Relaxed structures: P63/mmc Zr(10-10) on P42/n Nb3Si(120)

7 cells of Zr(10-10) on 1 of Nb3Si(120), with [0001] along [001]; the film is strained by +1.0% and +0.7% in the plane and −0.5% along its normal. The learned potential PET-MAD placed the film on the substrate, for up to three pairs of terminations. DFT then relaxed up to 6 Å on each side of the interface, with the rest of the substrate held and the rest of the film rigid, and the same atoms of each slab alone.

The interface (72 Nb, 24 Si and 70 Zr atoms), relaxed in r2SCAN+rVV10:
166
Lattice="5.1921 0 0 0 22.8224 0 0 0 40.32" pbc="T T F"
Nb 2.381 0.783 7.129
Si 1.282 10.236 7.544
Nb 0.104 17.362 7.908
Nb 1.181 3.231 8.012
Si 3.992 13.289 8.036
Nb 5.053 0.514 8.149
Si 3.748 2.792 8.147
Nb 2.791 8.148 8.055
Nb 3.915 10.737 8.064
Nb 2.615 18.749 8.228
Nb 5.049 20.275 8.222
Nb 2.86 15.627 8.303
Nb 4.085 5.338 8.453
Nb 1.418 12.719 8.467
Si 1.509 5.788 8.575
Nb 0.132 7.991 8.945
Nb 2.359 21.541 8.855
Nb 0.103 14.902 9.735
Nb 2.446 1.202 9.88
Si 1.546 17.03 9.944
Nb 1.394 10.211 10.159
Nb 4.09 17.501 10.345
Nb 5.109 2.662 10.416
Si 3.98 9.643 10.444
Si 3.747 20.035 10.434
Nb 2.677 4.134 10.496
Nb 2.746 7.278 10.481
Nb 3.804 12.222 10.532
Nb 5.013 22.325 10.577
Nb 1.171 19.473 10.747
Nb 0.193 5.602 11.042
Si 1.157 12.642 11.042
Nb 2.551 14.794 11.157
Nb 0.148 8.086 12.09
Nb 2.51 21.723 12.062
Si 1.146 1.083 12.162
Nb 1.176 17 12.42
Nb 3.773 1.468 12.629
Si 4.048 4.031 12.693
Nb 2.671 9.557 12.688
Nb 5.02 14.192 12.672
Nb 2.768 6.348 12.821
Nb 5.117 10.983 12.805
Si 3.74 16.509 12.8
Nb 4.016 19.073 12.863
Nb 1.42 3.54 13.073
Nb 2.424 12.478 13.389
Si 1.452 19.453 13.354
Nb 0.075 21.623 13.459
Nb 0.075 5.764 14.316
Si 1.452 7.934 14.421
Nb 2.424 14.909 14.386
Nb 1.42 1.024 14.702
Nb 4.01 8.29 14.905
Si 3.74 10.875 14.933
Nb 5.121 16.393 14.984
Nb 2.762 21.003 15.002
Si 4.059 0.492 15.119
Nb 3.745 3.077 15.136
Nb 5.019 13.211 15.093
Nb 2.682 17.846 15.094
Nb 1.174 10.38 15.289
Si 1.121 3.48 15.612
Nb 2.505 5.646 15.748
Nb 0.194 19.352 15.698
Nb 2.541 12.608 16.54
Si 1.162 14.763 16.727
Nb 0.193 21.761 16.848
Nb 1.174 7.89 16.997
Nb 4.995 5.044 17.226
Si 4.084 17.732 17.249
Nb 2.638 0.4 17.273
Nb 5.041 1.934 17.336
Nb 4.063 9.927 17.333
Nb 3.795 15.127 17.265
Si 3.752 7.356 17.36
Nb 2.764 19.995 17.548
Nb 1.443 17.191 17.592
Si 1.53 10.361 17.787
Nb 2.387 3.391 17.913
Nb 0.119 12.501 17.975
Nb 2.362 5.76 18.905
Nb 0.069 19.407 19.019
Nb 1.49 14.705 19.318
Si 1.501 21.527 19.31
Nb 4.073 22.146 19.348
Nb 2.837 11.851 19.425
Nb 2.606 8.634 19.522
Nb 1.106 1.252 19.565
Si 3.684 1.872 19.625
Nb 5.058 7.12 19.608
Nb 3.83 16.812 19.65
Nb 5.016 4.139 19.695
Nb 0.094 9.954 19.846
Si 4.155 14.146 19.765
Si 1.187 17.228 20.195
Zr 2.639 19.563 20.856
Zr 2.366 3.564 21.279
Zr 0.126 12.235 21.479
Zr 2.383 6.755 21.593
Zr 2.584 0.222 21.695
Zr 2.713 10.364 21.843
Zr 2.652 13.529 21.914
Zr 0.045 21.371 21.922
Zr 0.081 15.265 22.128
Zr 5.049 2.006 22.184
Zr 0.043 8.585 22.349
Zr 2.703 16.6 22.299
Zr 5.109 18.414 22.3
Zr 4.973 5.232 22.352
Zr 2.438 21.39 24.108
Zr 2.46 2.039 24.209
Zr 2.404 5.173 24.236
Zr 2.439 8.435 24.317
Zr 2.392 18.516 24.262
Zr 2.184 11.711 24.382
Zr 2.232 14.837 24.54
Zr 5.035 0.313 24.891
Zr 4.853 13.334 24.894
Zr 4.933 10.109 25.021
Zr 5.008 16.704 24.985
Zr 5.025 3.568 25.091
Zr 5.019 6.831 25.091
Zr 5.011 19.976 25.119
Zr 2.408 0.319 26.973
Zr 2.408 3.579 26.973
Zr 2.408 6.839 26.973
Zr 2.408 10.1 26.973
Zr 2.408 13.36 26.973
Zr 2.408 16.62 26.973
Zr 2.408 19.881 26.973
Zr 5.003 1.954 27.883
Zr 5.003 5.214 27.883
Zr 5.003 8.474 27.883
Zr 5.003 11.735 27.883
Zr 5.003 14.995 27.883
Zr 5.003 18.255 27.883
Zr 5.003 21.516 27.883
Zr 2.405 1.946 29.776
Zr 2.405 5.207 29.776
Zr 2.405 8.467 29.776
Zr 2.405 11.727 29.776
Zr 2.405 14.988 29.776
Zr 2.405 18.248 29.776
Zr 2.405 21.508 29.776
Zr 4.997 0.317 30.601
Zr 4.997 3.578 30.601
Zr 4.997 6.838 30.601
Zr 4.997 10.098 30.601
Zr 4.997 13.359 30.601
Zr 4.997 16.619 30.601
Zr 4.997 19.879 30.601
Zr 2.404 0.312 32.444
Zr 2.404 3.573 32.444
Zr 2.404 6.833 32.444
Zr 2.404 10.093 32.444
Zr 2.404 13.354 32.444
Zr 2.404 16.614 32.444
Zr 2.404 19.874 32.444
Zr 4.995 1.944 33.213
Zr 4.995 5.205 33.213
Zr 4.995 8.465 33.213
Zr 4.995 11.725 33.213
Zr 4.995 14.986 33.213
Zr 4.995 18.246 33.213
Zr 4.995 21.506 33.213

The slab of P42/n Nb3Si(120) alone (72 Nb and 24 Si atoms), relaxed in r2SCAN+rVV10:
96
Lattice="5.1921 0 0 0 22.8224 0 0 0 26.88" pbc="T T F"
Nb 2.381 0.783 6.928
Si 1.282 10.236 7.343
Nb 0.104 17.362 7.707
Nb 1.181 3.231 7.811
Si 3.992 13.289 7.835
Nb 5.053 0.514 7.947
Si 3.748 2.792 7.946
Nb 2.791 8.148 7.854
Nb 3.915 10.737 7.863
Nb 2.615 18.749 8.027
Nb 5.049 20.275 8.02
Nb 2.86 15.627 8.102
Nb 4.085 5.338 8.252
Nb 1.418 12.719 8.266
Si 1.509 5.788 8.374
Nb 0.132 7.991 8.744
Nb 2.359 21.541 8.653
Nb 0.103 14.902 9.534
Nb 2.446 1.202 9.679
Si 1.546 17.03 9.743
Nb 1.394 10.211 9.958
Nb 4.09 17.501 10.144
Nb 5.109 2.662 10.215
Si 3.98 9.643 10.242
Si 3.747 20.035 10.232
Nb 2.677 4.134 10.295
Nb 2.746 7.278 10.28
Nb 3.804 12.222 10.33
Nb 5.013 22.325 10.376
Nb 1.171 19.473 10.546
Nb 0.193 5.602 10.841
Si 1.157 12.642 10.841
Nb 2.551 14.794 10.956
Nb 0.148 8.086 11.889
Nb 2.51 21.723 11.861
Si 1.146 1.083 11.961
Nb 1.176 17 12.219
Nb 3.773 1.468 12.428
Si 4.048 4.031 12.492
Nb 2.671 9.557 12.487
Nb 5.02 14.192 12.471
Nb 2.768 6.348 12.62
Nb 5.117 10.983 12.603
Si 3.74 16.509 12.599
Nb 4.016 19.073 12.662
Nb 1.42 3.54 12.872
Nb 2.424 12.478 13.188
Si 1.452 19.453 13.153
Nb 0.075 21.623 13.258
Nb 0.075 5.764 14.115
Si 1.452 7.934 14.22
Nb 2.424 14.909 14.185
Nb 1.42 1.024 14.501
Nb 4.014 8.281 14.702
Si 3.719 10.862 14.748
Nb 5.12 16.372 14.772
Nb 2.772 21.027 14.762
Si 4.057 0.515 14.9
Nb 5 13.18 14.879
Nb 2.696 17.842 14.868
Nb 3.77 3.095 14.954
Nb 1.143 10.372 15.086
Si 1.152 3.47 15.44
Nb 2.507 5.641 15.534
Nb 0.202 19.323 15.456
Nb 2.54 12.584 16.382
Si 1.123 14.712 16.519
Nb 0.2 21.76 16.543
Nb 1.136 7.914 16.837
Nb 4.997 5.061 17.01
Nb 3.758 15.163 17.037
Si 4.069 17.732 17.031
Nb 2.685 0.359 17.084
Nb 5.09 1.88 17.147
Si 3.697 7.346 17.135
Nb 4.06 9.891 17.203
Nb 1.456 17.146 17.332
Nb 2.778 20.018 17.307
Si 1.501 10.386 17.58
Nb 2.411 3.394 17.786
Nb 0.074 12.524 17.884
Nb 0.252 19.358 18.558
Nb 2.316 5.819 18.726
Si 1.493 21.588 19.012
Nb 1.344 14.723 19.095
Nb 4.078 22.013 19.116
Nb 2.633 8.689 19.249
Nb 2.814 11.795 19.238
Nb 5.009 4.061 19.339
Nb 5.07 7.129 19.269
Nb 1.145 1.266 19.399
Si 3.719 1.743 19.431
Nb 3.8 16.794 19.406
Si 3.945 14.19 19.557
Nb 0.097 10.181 19.668
Si 1.155 17.209 19.94

The strained slab of P63/mmc Zr(10-10) alone (70 Zr atoms), relaxed in r2SCAN+rVV10:
70
Lattice="5.1921 0 0 0 22.8224 0 0 0 25.6" pbc="T T F"
Zr 2.406 0.295 6.903
Zr 2.406 3.555 6.903
Zr 2.406 6.816 6.903
Zr 2.406 10.076 6.903
Zr 2.406 13.336 6.903
Zr 2.406 16.597 6.903
Zr 2.406 19.857 6.903
Zr 5.005 1.926 7.765
Zr 5.005 5.186 7.765
Zr 5.005 8.447 7.765
Zr 5.005 11.707 7.765
Zr 5.005 14.967 7.765
Zr 5.005 18.228 7.765
Zr 5.005 21.488 7.765
Zr 2.409 1.923 9.571
Zr 2.409 5.184 9.571
Zr 2.409 8.444 9.571
Zr 2.409 11.705 9.571
Zr 2.409 14.965 9.571
Zr 2.409 18.225 9.571
Zr 2.409 21.485 9.571
Zr 5.006 0.295 10.482
Zr 5.006 3.555 10.482
Zr 5.006 6.816 10.482
Zr 5.006 10.076 10.482
Zr 5.006 13.336 10.482
Zr 5.006 16.597 10.482
Zr 5.006 19.857 10.482
Zr 2.412 0.292 12.345
Zr 2.412 3.553 12.345
Zr 2.412 6.813 12.345
Zr 2.412 10.073 12.345
Zr 2.412 13.334 12.345
Zr 2.412 16.594 12.345
Zr 2.412 19.854 12.345
Zr 5.008 1.927 13.256
Zr 5.008 5.188 13.256
Zr 5.008 8.448 13.256
Zr 5.008 11.708 13.256
Zr 5.008 14.969 13.256
Zr 5.008 18.229 13.256
Zr 5.008 21.489 13.256
Zr 2.409 1.92 15.148
Zr 2.409 5.18 15.148
Zr 2.409 8.441 15.148
Zr 2.409 11.701 15.148
Zr 2.409 14.961 15.148
Zr 2.409 18.222 15.148
Zr 2.409 21.482 15.148
Zr 5.002 0.291 15.973
Zr 5.002 3.551 15.973
Zr 5.002 6.812 15.973
Zr 5.002 10.072 15.973
Zr 5.002 13.332 15.973
Zr 5.002 16.593 15.973
Zr 5.002 19.853 15.973
Zr 2.408 0.286 17.816
Zr 2.408 3.546 17.816
Zr 2.408 6.806 17.816
Zr 2.408 10.067 17.816
Zr 2.408 13.327 17.816
Zr 2.408 16.587 17.816
Zr 2.408 19.848 17.816
Zr 5 1.918 18.585
Zr 5 5.178 18.585
Zr 5 8.438 18.585
Zr 5 11.699 18.585
Zr 5 14.959 18.585
Zr 5 18.219 18.585
Zr 5 21.48 18.585

The interface (72 Nb, 24 Si and 70 Zr atoms), relaxed in r2SCAN+rVV10:
166
Lattice="5.1921 0 0 0 22.8224 0 0 0 40.32" pbc="T T F"
Si 1.288 10.234 7.251
Si 4.004 13.287 7.743
Nb 0.127 17.366 7.658
Si 3.744 2.768 7.825
Nb 2.8 8.155 7.778
Nb 3.922 10.736 7.77
Nb 1.165 3.278 7.89
Nb 4.972 0.437 7.997
Nb 2.609 18.79 7.972
Nb 5.039 20.228 7.978
Nb 2.859 15.612 8.054
Nb 4.096 5.317 8.179
Nb 1.429 12.719 8.178
Si 1.521 5.805 8.274
Nb 2.359 21.544 8.57
Nb 0.138 7.991 8.656
Nb 2.412 1.136 9.505
Nb 0.109 14.896 9.454
Si 1.554 17.025 9.701
Nb 1.399 10.21 9.867
Nb 5.093 2.634 10.131
Nb 4.095 17.501 10.065
Nb 2.665 4.118 10.213
Nb 2.753 7.279 10.198
Si 3.984 9.643 10.151
Nb 3.805 12.222 10.238
Si 3.707 20.028 10.153
Nb 5.008 22.302 10.302
Nb 1.136 19.465 10.47
Nb 0.198 5.582 10.736
Si 1.158 12.638 10.751
Nb 2.553 14.786 10.881
Nb 0.151 8.084 11.796
Nb 2.499 21.724 11.757
Si 1.167 1.09 11.858
Nb 1.171 16.995 12.194
Nb 3.773 1.468 12.336
Si 4.048 4.031 12.399
Nb 2.671 9.557 12.395
Nb 5.02 14.192 12.378
Nb 2.768 6.348 12.527
Nb 5.117 10.983 12.511
Si 3.74 16.509 12.506
Nb 4.016 19.073 12.57
Nb 1.42 3.54 12.779
Nb 2.424 12.478 13.095
Si 1.452 19.453 13.06
Nb 0.075 21.623 13.166
Nb 0.075 5.764 14.022
Si 1.452 7.934 14.127
Nb 2.424 14.909 14.092
Nb 1.42 1.024 14.408
Nb 4.016 8.314 14.618
Si 3.74 10.878 14.681
Nb 5.117 16.404 14.677
Nb 2.768 21.038 14.66
Si 4.044 0.544 14.797
Nb 5.017 13.203 14.808
Nb 2.678 17.838 14.782
Nb 3.788 3.113 14.876
Nb 1.175 10.389 15.049
Si 1.174 3.469 15.363
Nb 0.161 19.326 15.357
Nb 2.528 5.654 15.476
Nb 2.54 12.604 16.29
Si 1.16 14.757 16.426
Nb 0.175 21.796 16.397
Nb 1.192 7.886 16.706
Nb 5.059 5.073 16.948
Si 4.047 17.709 16.941
Nb 2.657 0.446 16.98
Nb 3.799 15.118 16.974
Nb 2.763 20.074 17.041
Nb 5.08 1.923 17.089
Si 3.737 7.371 17.107
Nb 4.091 9.933 17.094
Nb 1.432 17.204 17.263
Si 1.564 10.353 17.577
Nb 2.458 3.422 17.711
Nb 0.1 12.485 17.725
Nb 0.068 19.44 18.479
Si 1.427 21.598 18.724
Nb 2.49 5.836 18.848
Nb 1.479 14.641 19.006
Nb 0.051 7.207 19.205
Nb 3.965 22.11 19.169
Nb 5.12 4.107 19.31
Nb 2.786 11.864 19.302
Nb 1.188 1.254 19.401
Si 3.726 1.869 19.441
Nb 2.693 8.729 19.404
Nb 3.826 16.72 19.371
Si 4.09 14.137 19.507
Nb 0.058 10.224 19.665
Si 1.227 17.192 19.791
Nb 2.595 19.395 19.786
Zr 2.593 3.741 21.199
Zr 0.253 12.426 21.168
Zr 0.497 21.707 21.314
Zr 5.173 18.734 21.527
Zr 0.039 5.518 21.588
Zr 0.176 8.663 21.684
Zr 0.144 15.498 21.675
Zr 0.106 2.332 21.764
Zr 2.845 0.61 21.976
Zr 2.682 7.109 22.042
Zr 2.779 10.509 21.989
Zr 2.773 13.804 21.965
Zr 2.697 17.175 22.177
Zr 2.828 20.333 22.517
Zr 0.158 0.596 24.112
Zr 0.176 10.553 24.108
Zr 0.149 13.68 24.102
Zr 0.276 4.112 24.196
Zr 0.197 7.2 24.226
Zr 0.173 17.126 24.213
Zr 0.18 20.316 24.257
Zr 2.817 2.392 24.67
Zr 2.824 5.6 24.836
Zr 2.761 8.867 24.846
Zr 2.761 15.368 24.849
Zr 2.751 12.113 24.898
Zr 2.746 21.98 25.042
Zr 2.797 18.658 25.054
Zr 0.174 2.373 26.851
Zr 0.174 5.633 26.851
Zr 0.174 8.893 26.851
Zr 0.174 12.154 26.851
Zr 0.174 15.414 26.851
Zr 0.174 18.674 26.851
Zr 0.174 21.935 26.851
Zr 2.77 0.748 27.762
Zr 2.77 4.008 27.762
Zr 2.77 7.268 27.762
Zr 2.77 10.528 27.762
Zr 2.77 13.789 27.762
Zr 2.77 17.049 27.762
Zr 2.77 20.309 27.762
Zr 0.172 0.74 29.654
Zr 0.172 4 29.654
Zr 0.172 7.261 29.654
Zr 0.172 10.521 29.654
Zr 0.172 13.781 29.654
Zr 0.172 17.042 29.654
Zr 0.172 20.302 29.654
Zr 2.764 2.372 30.479
Zr 2.764 5.632 30.479
Zr 2.764 8.892 30.479
Zr 2.764 12.152 30.479
Zr 2.764 15.413 30.479
Zr 2.764 18.673 30.479
Zr 2.764 21.934 30.479
Zr 0.171 2.366 32.323
Zr 0.171 5.627 32.323
Zr 0.171 8.887 32.323
Zr 0.171 12.148 32.323
Zr 0.171 15.408 32.323
Zr 0.171 18.668 32.323
Zr 0.171 21.928 32.323
Zr 2.762 0.738 33.091
Zr 2.762 3.998 33.091
Zr 2.762 7.259 33.091
Zr 2.762 10.519 33.091
Zr 2.762 13.779 33.091
Zr 2.762 17.04 33.091
Zr 2.762 20.3 33.091

The interface (72 Nb, 24 Si and 70 Zr atoms), relaxed in r2SCAN+rVV10:
166
Lattice="5.1921 0 0 0 22.8224 0 0 0 40.32" pbc="T T F"
Si 1.222 10.168 7.183
Nb 0.084 17.322 7.523
Si 3.979 13.128 7.588
Si 3.722 2.8 7.716
Nb 3.854 10.542 7.715
Nb 1.141 3.3 7.752
Nb 2.604 18.786 7.845
Nb 4.969 0.468 7.879
Nb 5.035 20.221 7.853
Nb 1.378 12.647 8.037
Nb 2.892 15.504 7.952
Nb 4.073 5.361 8.079
Si 1.476 5.804 8.159
Nb 2.359 21.55 8.445
Nb 0.244 8.051 8.584
Nb 0.089 14.844 9.303
Nb 2.411 1.148 9.38
Si 1.548 16.987 9.544
Nb 1.424 10.218 9.786
Nb 2.789 7.354 9.866
Nb 4.091 17.483 9.921
Nb 5.095 2.652 10.006
Si 3.702 20.017 10.022
Nb 2.67 4.153 10.084
Si 4.043 9.655 10.11
Nb 3.8 12.224 10.1
Nb 5.005 22.302 10.167
Nb 1.133 19.442 10.331
Nb 0.196 5.593 10.616
Si 1.151 12.641 10.623
Nb 2.545 14.781 10.761
Nb 2.499 21.72 11.625
Si 1.169 1.088 11.728
Nb 0.178 8.052 11.673
Nb 1.17 16.995 12.053
Nb 3.782 1.47 12.213
Si 4.048 4.031 12.269
Nb 2.671 9.557 12.265
Nb 5.02 14.185 12.256
Nb 2.768 6.348 12.398
Nb 5.117 10.983 12.381
Si 3.74 16.509 12.377
Nb 4.016 19.073 12.44
Nb 1.42 3.54 12.649
Si 1.452 19.453 12.931
Nb 2.424 12.478 12.966
Nb 0.075 21.623 13.036
Nb 0.075 5.764 13.892
Si 1.452 7.934 13.998
Nb 2.424 14.909 13.962
Nb 1.42 1.024 14.279
Nb 4.016 8.314 14.488
Nb 5.117 16.404 14.547
Nb 2.768 21.038 14.531
Si 3.74 10.878 14.552
Si 4.048 0.533 14.659
Nb 3.773 3.097 14.722
Nb 5.02 13.195 14.68
Nb 2.671 17.83 14.663
Nb 1.179 10.392 14.934
Si 1.152 3.488 15.187
Nb 0.16 19.309 15.239
Nb 2.531 5.675 15.294
Nb 2.541 12.608 16.175
Si 1.153 14.758 16.313
Nb 0.182 21.778 16.276
Nb 1.205 7.92 16.586
Nb 5.047 5.106 16.749
Si 4.037 17.692 16.833
Nb 2.67 0.389 16.858
Nb 5.098 1.89 16.903
Si 3.763 7.414 16.948
Nb 3.793 15.103 16.886
Nb 2.758 20.059 16.927
Nb 4.09 9.973 16.982
Nb 1.42 17.199 17.181
Nb 2.469 3.37 17.452
Si 1.565 10.372 17.486
Nb 0.098 12.505 17.643
Nb 0.054 19.425 18.371
Nb 2.463 5.873 18.554
Si 1.42 21.559 18.642
Nb 1.472 14.642 18.91
Nb 5.116 4.063 19.021
Nb 0.04 7.213 19.07
Nb 3.962 22.039 19.102
Nb 1.206 1.233 19.211
Si 3.76 1.789 19.221
Nb 2.779 11.882 19.23
Nb 2.696 8.729 19.314
Nb 3.808 16.732 19.299
Si 4.084 14.153 19.447
Nb 0.035 10.235 19.569
Si 1.208 17.198 19.726
Nb 2.593 19.377 19.7
Nb 2.54 3.786 20.373
Zr 0.255 12.444 21.116
Zr 0.511 21.818 21.278
Zr 5.165 18.801 21.447
Zr 0.077 5.514 21.452
Zr 0.131 2.478 21.555
Zr 0.205 8.668 21.619
Zr 0.141 15.527 21.619
Zr 2.811 0.869 21.895
Zr 2.777 13.848 21.933
Zr 2.707 7.097 21.992
Zr 2.804 10.55 21.958
Zr 2.684 17.256 22.151
Zr 2.838 20.466 22.461
Zr 2.772 3.981 22.802
Zr 0.137 0.705 24.072
Zr 0.159 10.574 24.104
Zr 0.146 13.719 24.096
Zr 0.128 7.193 24.157
Zr 0.159 17.135 24.207
Zr 0.173 20.345 24.238
Zr 0.139 4.028 24.399
Zr 2.728 8.932 24.858
Zr 2.741 12.152 24.924
Zr 2.755 15.406 24.879
Zr 2.736 2.312 25.105
Zr 2.739 5.718 25.134
Zr 2.781 18.692 25.063
Zr 2.739 21.965 25.071
Zr 0.16 2.394 26.918
Zr 0.16 5.654 26.918
Zr 0.16 8.915 26.918
Zr 0.16 12.175 26.918
Zr 0.16 15.436 26.918
Zr 0.16 18.696 26.918
Zr 0.16 21.956 26.918
Zr 2.756 0.769 27.829
Zr 2.756 4.029 27.829
Zr 2.756 7.29 27.829
Zr 2.756 10.55 27.829
Zr 2.756 13.81 27.829
Zr 2.756 17.07 27.829
Zr 2.756 20.331 27.829
Zr 0.157 0.762 29.721
Zr 0.157 4.022 29.721
Zr 0.157 7.282 29.721
Zr 0.157 10.543 29.721
Zr 0.157 13.803 29.721
Zr 0.157 17.063 29.721
Zr 0.157 20.323 29.721
Zr 2.749 2.393 30.546
Zr 2.749 5.653 30.546
Zr 2.749 8.914 30.546
Zr 2.749 12.174 30.546
Zr 2.749 15.434 30.546
Zr 2.749 18.695 30.546
Zr 2.749 21.955 30.546
Zr 0.156 2.388 32.389
Zr 0.156 5.648 32.389
Zr 0.156 8.909 32.389
Zr 0.156 12.169 32.389
Zr 0.156 15.429 32.389
Zr 0.156 18.689 32.389
Zr 0.156 21.95 32.389
Zr 2.747 0.759 33.158
Zr 2.747 4.02 33.158
Zr 2.747 7.28 33.158
Zr 2.747 10.54 33.158
Zr 2.747 13.801 33.158
Zr 2.747 17.061 33.158
Zr 2.747 20.321 33.158

The slab of P42/n Nb3Si(120) alone (72 Nb and 24 Si atoms), relaxed in r2SCAN+rVV10:
96
Lattice="5.1921 0 0 0 22.8224 0 0 0 26.88" pbc="T T F"
Si 1.222 10.168 6.92
Si 3.979 13.128 7.324
Nb 0.084 17.322 7.259
Si 3.722 2.8 7.453
Nb 1.141 3.3 7.489
Nb 3.854 10.542 7.452
Nb 4.969 0.468 7.615
Nb 2.604 18.786 7.582
Nb 5.035 20.221 7.59
Nb 2.892 15.504 7.689
Nb 4.073 5.361 7.816
Nb 1.378 12.647 7.773
Si 1.476 5.804 7.896
Nb 2.359 21.55 8.182
Nb 0.244 8.051 8.321
Nb 0.089 14.844 9.04
Nb 2.411 1.148 9.117
Si 1.548 16.987 9.281
Nb 1.424 10.218 9.523
Nb 2.789 7.354 9.602
Nb 5.095 2.652 9.743
Nb 4.091 17.483 9.657
Nb 2.67 4.153 9.82
Si 4.043 9.655 9.847
Nb 3.8 12.224 9.837
Si 3.702 20.017 9.758
Nb 5.005 22.302 9.903
Nb 1.133 19.442 10.068
Nb 0.196 5.593 10.353
Si 1.151 12.641 10.36
Nb 2.545 14.781 10.498
Nb 0.178 8.052 11.409
Nb 2.499 21.72 11.362
Si 1.169 1.088 11.464
Nb 1.17 16.995 11.789
Nb 3.782 1.47 11.95
Si 4.048 4.031 12.006
Nb 2.671 9.557 12.002
Nb 5.02 14.185 11.993
Nb 2.768 6.348 12.134
Nb 5.117 10.983 12.118
Si 3.74 16.509 12.113
Nb 4.016 19.073 12.177
Nb 1.42 3.54 12.386
Nb 2.424 12.478 12.703
Si 1.452 19.453 12.667
Nb 0.075 21.623 12.773
Nb 0.075 5.764 13.629
Si 1.452 7.934 13.734
Nb 2.424 14.909 13.699
Nb 1.42 1.024 14.015
Nb 4.016 8.314 14.225
Si 3.74 10.878 14.288
Nb 5.117 16.404 14.284
Nb 2.768 21.038 14.267
Si 4.048 0.533 14.396
Nb 5.02 13.195 14.417
Nb 2.671 17.83 14.4
Nb 3.773 3.097 14.459
Nb 1.159 10.373 14.592
Si 1.142 3.474 14.935
Nb 2.514 5.649 15.017
Nb 0.154 19.301 14.978
Nb 2.56 12.605 15.909
Si 1.136 14.748 16.036
Nb 0.191 21.793 16.054
Nb 1.167 7.899 16.364
Nb 5.01 5.046 16.522
Nb 3.77 15.197 16.544
Nb 2.672 0.412 16.587
Nb 2.731 20.139 16.604
Nb 5.086 1.899 16.681
Si 3.741 7.336 16.655
Nb 4.094 9.884 16.721
Si 3.977 17.775 16.663
Nb 1.401 17.183 16.941
Si 1.532 10.359 17.066
Nb 2.42 3.373 17.231
Nb 0.12 12.48 17.358
Nb 0.123 19.397 18.205
Nb 2.344 5.841 18.259
Nb 1.431 14.658 18.596
Si 1.495 21.602 18.588
Nb 4.067 22.076 18.624
Nb 5.071 7.085 18.85
Nb 2.608 8.68 18.781
Nb 2.794 11.713 18.769
Si 3.739 1.789 19.007
Nb 5.046 4.064 18.994
Si 3.992 14.057 19.026
Nb 3.859 16.615 19.036
Nb 2.728 19.192 18.98
Nb 1.154 1.36 19.052
Nb 0.165 10.074 19.168
Si 1.213 17.131 19.575
Nb 2.407 3.758 20.039
